Relaxed point defects in Ti2InN (P63/mmc)

Each is one defect in a periodic cell, named by the atoms that it adds and removes. Nearby atoms may have rearranged, and its site needn't be the most stable one. Unless it was free, the lattice is the bulk crystal's, which may come from another functional.

One interstitial He atom (HeIn6N6Ti12, net moment 0.3 μB), relaxed in r2SCAN with the lattice free:
25
Lattice="4.6197 -2.6667 0.0155 9.2464 0.0123 0.0235 0.0363 -0.0198 14.175" pbc="T T T"
Ti 6.145 -1.787 1.057
Ti 9.247 -1.751 1.066
Ti 12.322 -1.764 1.093
In 7.593 -0.957 3.42
In 4.632 -0.754 3.413
In 10.845 -0.912 3.507
He 13.62 -2.515 5.01
Ti 9.295 -1.865 6.023
Ti 6.271 -1.77 6.016
Ti 12.324 -1.764 6.003
N 0.061 -0.035 7.118
N 3.125 -0.025 7.139
N 6.211 -0.015 7.147
Ti 4.666 -0.924 8.238
Ti 7.76 -0.899 8.245
Ti 10.847 -0.911 8.276
In 6.207 -1.798 10.633
In 9.288 -1.797 10.64
In 12.374 -1.793 10.656
Ti 4.655 -0.905 13.018
Ti 7.738 -0.899 13.026
Ti 10.821 -0.897 13.028
N 13.892 -2.669 14.14
N 3.118 -0.016 14.122
N 6.199 -0.013 14.13

One interstitial F atom (FIn18N18Ti36), relaxed in r2SCAN with the lattice free:
73
Lattice="4.6015 7.97 0 4.6015 -7.97 0 0 0 -14.1951" pbc="T T T"
N 6.131 -5.287 -14.156
N 7.665 -2.63 -14.156
N 4.597 2.683 -14.156
N 1.526 -2.632 -14.14
N 4.601 -2.632 -14.14
N 3.063 0.03 -14.14
N 6.161 0.044 -14.115
N 9.169 0.044 -14.115
N 7.665 2.649 -14.115
Ti 4.606 -4.403 -13.017
Ti 6.137 -1.751 -13.017
Ti 3.063 -1.745 -13.01
Ti 1.532 0.921 -13.017
Ti 4.595 0.921 -13.017
Ti 7.665 0.912 -13.032
Ti 3.063 3.569 -13.047
Ti 6.122 3.567 -13.017
Ti 4.591 6.219 -13.017
In 4.599 -6.171 -10.629
In 3.063 -3.517 -10.626
In 6.137 -3.519 -10.628
In 1.528 -0.858 -10.626
In 4.599 -0.858 -10.626
In 7.665 -0.862 -10.629
In 3.063 1.804 -10.628
In 6.129 1.799 -10.629
In 4.592 4.451 -10.628
Ti 4.608 -4.407 -8.239
Ti 6.141 -1.751 -8.238
Ti 3.063 -1.745 -8.242
Ti 1.53 0.924 -8.238
Ti 4.597 0.924 -8.238
Ti 7.665 0.912 -8.231
Ti 3.063 3.569 -8.224
Ti 6.121 3.563 -8.238
Ti 4.587 6.219 -8.238
N 6.132 -5.287 -7.097
N 1.526 -2.632 -7.126
N 4.601 -2.632 -7.126
N 7.665 -2.631 -7.097
N 3.063 0.03 -7.125
N 6.151 0.038 -7.127
N 9.179 0.038 -7.127
N 4.597 2.683 -7.097
N 7.665 2.66 -7.127
Ti 4.599 -6.172 -5.962
Ti 3.063 -3.571 -6.034
Ti 6.128 -3.514 -5.977
Ti 7.665 -0.861 -5.962
Ti 1.482 -0.832 -6.034
Ti 4.645 -0.832 -6.034
Ti 3.063 1.794 -5.977
Ti 6.13 1.798 -5.962
Ti 4.6 4.456 -5.977
In 3.063 -1.745 -4.057
In 4.588 -4.393 -3.531
In 6.119 -1.741 -3.531
In 1.533 0.9 -3.531
In 4.594 0.9 -3.531
In 7.665 0.912 -3.533
In 3.063 3.569 -3.539
In 6.14 3.577 -3.531
In 4.609 6.229 -3.531
F 3.063 -1.745 -1.942
Ti 4.597 -6.173 -1.095
Ti 6.129 -3.514 -1.091
Ti 7.665 -0.859 -1.095
Ti 3.063 1.795 -1.091
Ti 6.132 1.797 -1.095
Ti 4.6 4.456 -1.091
Ti 3.063 -3.601 -1.022
Ti 1.456 -0.816 -1.022
Ti 4.671 -0.816 -1.022

One interstitial Al atom (AlIn18N18Ti36), relaxed in r2SCAN with the lattice free:
73
Lattice="9.3501 -0.0001 0.0003 4.6751 -8.0974 0.0003 0.0004 -0.0002 -13.8809" pbc="T T T"
N 10.879 -8.087 -13.873
N 14.016 -8.087 -13.873
N 6.217 -5.399 -13.874
N 9.327 -5.399 -13.873
N 4.649 -2.683 -13.874
N 10.896 -2.683 -13.873
Ti 12.447 -7.19 -12.793
Ti 4.656 -4.49 -12.793
Ti 10.889 -4.49 -12.793
Ti 7.772 -4.444 -12.848
Ti 6.254 -1.814 -12.849
Ti 9.291 -1.814 -12.848
Ti 6.238 -7.203 -12.712
Ti 9.307 -7.203 -12.712
Ti 3.097 -1.763 -12.713
Al 7.772 -8.089 -10.406
In 4.63 -6.274 -10.408
In 10.915 -6.274 -10.408
In 7.772 -5.761 -10.409
In 3.097 -3.62 -10.408
In 6.167 -3.617 -10.409
In 9.378 -3.617 -10.409
In 1.081 -1.155 -10.41
In 5.113 -1.155 -10.41
In 7.772 -0.837 -10.409
Ti 6.238 -7.203 -8.104
Ti 9.306 -7.203 -8.104
Ti 3.097 -1.763 -8.104
Ti 12.447 -7.189 -8.024
Ti 4.656 -4.49 -8.024
Ti 10.889 -4.49 -8.024
Ti 7.772 -4.444 -7.969
Ti 6.254 -1.814 -7.969
Ti 9.291 -1.814 -7.969
N 7.772 -8.089 -6.931
N 10.879 -8.087 -6.943
N 14.016 -8.087 -6.943
N 6.217 -5.399 -6.944
N 9.327 -5.399 -6.944
N 12.447 -5.39 -6.936
N 4.649 -2.683 -6.944
N 7.772 -2.69 -6.856
N 10.895 -2.683 -6.944
Ti 4.665 -6.295 -5.862
Ti 7.772 -6.299 -5.861
Ti 10.879 -6.295 -5.861
Ti 3.097 -3.579 -5.862
Ti 1.547 -0.886 -5.862
Ti 4.647 -0.886 -5.862
Ti 6.198 -3.599 -5.825
Ti 9.346 -3.599 -5.825
Ti 7.772 -0.873 -5.825
In 6.216 -7.19 -3.468
In 9.327 -7.191 -3.468
In 12.447 -7.177 -3.468
In 4.645 -4.496 -3.468
In 7.772 -4.495 -3.468
In 10.899 -4.496 -3.468
In 3.097 -1.787 -3.468
In 6.21 -1.788 -3.468
In 9.334 -1.788 -3.468
Ti 4.665 -6.295 -1.075
Ti 7.772 -6.299 -1.074
Ti 10.879 -6.295 -1.075
Ti 3.097 -3.579 -1.075
Ti 6.198 -3.599 -1.112
Ti 9.346 -3.599 -1.112
Ti 1.548 -0.886 -1.075
Ti 4.647 -0.886 -1.075
Ti 7.772 -0.873 -1.112
N 7.772 -2.69 -0.081
N 7.772 -8.089 -0.004
N 12.447 -5.389 0.001

One interstitial P atom (In18N18PTi36), relaxed in r2SCAN with the lattice free:
73
Lattice="4.6385 8.0342 0 4.6449 -8.0379 -0.0049 0.0074 -0.0043 -14.1735" pbc="T T T"
N 1.55 -2.653 -14.074
N 4.696 -2.661 -14.135
N 7.742 -2.686 -14.136
N 0.043 -0.056 -14.133
N 6.198 -0.061 -14.135
N 3.13 -0.024 -14.124
N 1.614 2.666 -14.133
N 4.617 2.659 -14.074
P 3.151 -5.392 -14.021
Ti 3.146 -1.785 -13.001
Ti 6.23 -1.814 -12.979
Ti 4.663 0.844 -13.001
Ti 1.588 0.867 -13.004
Ti 3.103 3.584 -12.985
Ti 4.631 6.23 -12.985
Ti 4.87 -4.372 -12.936
Ti 7.766 0.644 -12.936
Ti 6.057 3.643 -12.883
In 4.68 -6.274 -10.602
In 3.134 -3.585 -10.589
In 1.575 -0.913 -10.599
In 4.674 -0.915 -10.594
In 3.123 1.768 -10.599
In 6.217 1.754 -10.589
In 6.241 -3.58 -10.544
In 7.765 -0.939 -10.544
In 4.643 4.459 -10.54
Ti 4.678 -4.495 -8.202
Ti 3.121 -1.795 -8.196
Ti 6.218 -1.806 -8.192
Ti 1.576 0.874 -8.183
Ti 4.66 0.87 -8.196
Ti 7.776 0.872 -8.202
Ti 3.117 3.542 -8.186
Ti 6.221 3.548 -8.201
Ti 4.674 6.239 -8.186
N 3.132 -5.381 -7.095
N 1.58 -2.695 -7.091
N 4.691 -2.69 -7.109
N 0.033 -0.016 -7.074
N 3.121 -0.018 -7.076
N 6.22 -0.042 -7.109
N 1.575 2.655 -7.074
N 4.669 2.654 -7.091
N 3.105 5.347 -7.101
Ti 4.672 -6.27 -5.968
Ti 3.176 -3.566 -6.034
Ti 6.221 -3.594 -5.979
Ti 1.578 -0.914 -5.963
Ti 4.673 -0.914 -5.98
Ti 7.767 -0.915 -5.979
Ti 6.221 1.708 -6.034
Ti 3.125 1.766 -5.963
Ti 4.628 4.468 -6.025
In 6.245 3.534 -4.018
In 3.134 -1.776 -3.573
In 4.65 0.849 -3.573
In 1.588 0.867 -3.561
In 4.694 -4.481 -3.542
In 6.215 -1.805 -3.55
In 7.772 0.851 -3.542
In 3.108 3.554 -3.534
In 4.66 6.241 -3.534
N 6.162 3.582 -2.003
Ti 4.811 -6.35 -1.127
Ti 6.211 -3.566 -1.094
Ti 2.987 -3.48 -1.141
Ti 1.58 -0.895 -1.073
Ti 4.666 -0.91 -1.088
Ti 7.739 -0.921 -1.094
Ti 3.109 1.755 -1.073
Ti 6.052 1.828 -1.141
Ti 4.697 4.428 -1.064
